Relaxed surfaces of Ti3AlC2 (P63/mmc)

Miller indices refer to the conventional cell with roughly a = 3.1 Å, c = 18.6 Å. A slab's termination, or an adsorbate's site, needn't be the most stable one. Unless it was free, the lattice is the bulk crystal's, which may come from another functional.

A (0001) slab (2 Al, 4 C and 6 Ti atoms), relaxed in RPBE with the first 6 atoms held:
12
Lattice="3.0978 0 0 -1.5489 2.6828 0 0 0 31.1792" pbc="T T F"
Ti 1.549 0.894 6.133
C 0 1.789 7.152
Ti 0 0 8.494
C 1.549 0.894 9.783
Ti 0 1.789 10.861
Al 0 0 13.18
Ti 0 1.789 15.501
C 1.549 0.894 16.577
Ti 0 0 17.885
C 0 1.789 19.176
Ti 1.549 0.894 20.269
Al 0 0 22.537

A (0001) slab with O added as an adsorbate (8 Al, 16 C, 1 O and 24 Ti atoms), relaxed in RPBE with the first 24 atoms held:
49
Lattice="6.1956 0 0 -3.0978 5.3656 0 0 0 31.1792" pbc="T T F"
Al 0 0 6.145
Al 3.098 0 6.145
Al -1.549 2.683 6.145
Al 1.549 2.683 6.145
Ti 1.549 0.894 8.414
Ti 4.647 0.894 8.414
Ti 0 3.577 8.414
Ti 3.098 3.577 8.414
C 0 1.789 9.506
C 3.098 1.789 9.506
C -1.549 4.471 9.506
C 1.549 4.471 9.506
Ti 0 0 10.799
Ti 3.098 0 10.799
Ti -1.549 2.683 10.799
Ti 1.549 2.683 10.799
C 1.549 0.894 12.102
C 4.647 0.894 12.102
C 0 3.577 12.102
C 3.098 3.577 12.102
Ti 0 1.789 13.18
Ti 3.098 1.789 13.18
Ti -1.549 4.471 13.18
Ti 1.549 4.471 13.18
Al 0 0 15.509
Al -1.547 2.684 15.507
Al 1.547 2.684 15.507
Al 0 5.364 15.507
Ti 0 1.792 17.829
Ti 3.098 1.789 17.828
Ti -1.546 4.47 17.829
Ti 1.546 4.47 17.829
C 1.553 0.897 18.907
C 4.642 0.897 18.907
C 0 3.577 18.914
C 3.098 3.572 18.907
Ti 0 0 20.172
Ti 3.098 0.024 20.214
Ti 1.57 2.671 20.214
Ti 4.626 2.671 20.214
C 0 1.789 21.492
C -1.548 4.471 21.492
C 1.548 4.471 21.492
C 3.098 1.789 21.605
Ti 0 3.577 22.51
Ti 1.458 0.841 22.627
Ti 4.738 0.841 22.627
Ti 3.098 3.683 22.627
O 0 0 23.719

A (0001) slab with O added as an adsorbate (8 Al, 16 C, 1 O and 24 Ti atoms), relaxed in RPBE with the first 24 atoms held:
49
Lattice="6.1956 0 0 -3.0978 5.3656 0 0 0 31.1792" pbc="T T F"
Al 0 0 6.145
Al 3.098 0 6.145
Al -1.549 2.683 6.145
Al 1.549 2.683 6.145
Ti 1.549 0.894 8.414
Ti 4.647 0.894 8.414
Ti 0 3.577 8.414
Ti 3.098 3.577 8.414
C 0 1.789 9.506
C 3.098 1.789 9.506
C -1.549 4.471 9.506
C 1.549 4.471 9.506
Ti 0 0 10.799
Ti 3.098 0 10.799
Ti -1.549 2.683 10.799
Ti 1.549 2.683 10.799
C 1.549 0.894 12.102
C 4.647 0.894 12.102
C 0 3.577 12.102
C 3.098 3.577 12.102
Ti 0 1.789 13.18
Ti 3.098 1.789 13.18
Ti -1.549 4.471 13.18
Ti 1.549 4.471 13.18
Al 3.098 0 15.508
Al 1.55 2.683 15.504
Al 4.646 2.683 15.504
Al 3.098 5.364 15.504
Ti 0 1.789 17.814
Ti 3.098 1.779 17.832
Ti -1.541 4.476 17.832
Ti 1.541 4.476 17.832
C 1.551 0.893 18.906
C 4.645 0.893 18.906
C 0 3.579 18.906
C 3.098 3.577 18.885
Ti 0 0.003 20.185
Ti -1.546 2.681 20.185
Ti 1.546 2.681 20.185
Ti 3.098 0 20.265
C 0 1.789 21.327
C 3.098 1.793 21.581
C -1.553 4.469 21.581
C 1.553 4.469 21.581
Ti 3.098 3.577 22.525
Ti 1.435 0.96 22.606
Ti 4.761 0.96 22.606
Ti 0 3.445 22.606
O 0 1.789 23.793
